Relaxed crystal structures

Hf2GaGe (P21/m), relaxed in r2SCAN:
{"group": "P2_1/m", "cell": {"a": 5.361, "b": 3.798, "c": 7.617, "beta": 110.17}, "sites": [["Hf", "2e", 0.2099, 0.25, 0.427], ["Hf", "2e", 0.7164, 0.25, 0.93], ["Ga", "2e", 0.6179, 0.25, 0.2932], ["Ge", "2e", 0.1255, 0.25, 0.7931]]}

ScHf3Si4 (Pm), relaxed in r2SCAN:
{"group": "Pm", "cell": {"a": 5.262, "b": 3.711, "c": 7.467, "beta": 110.32}, "sites": [["Sc", "1a", 0.213, 0, 0.429], ["Hf", "1a", 0.7141, 0, 0.9311], ["Hf", "1b", 0.7815, 0.5, 0.5764], ["Hf", "1b", 0.2766, 0.5, 0.0732], ["Si", "1a", 0.626, 0, 0.2906], ["Si", "1a", 0.1267, 0, 0.7936], ["Si", "1b", 0.3644, 0.5, 0.7131], ["Si", "1b", 0.8649, 0.5, 0.2131]]}
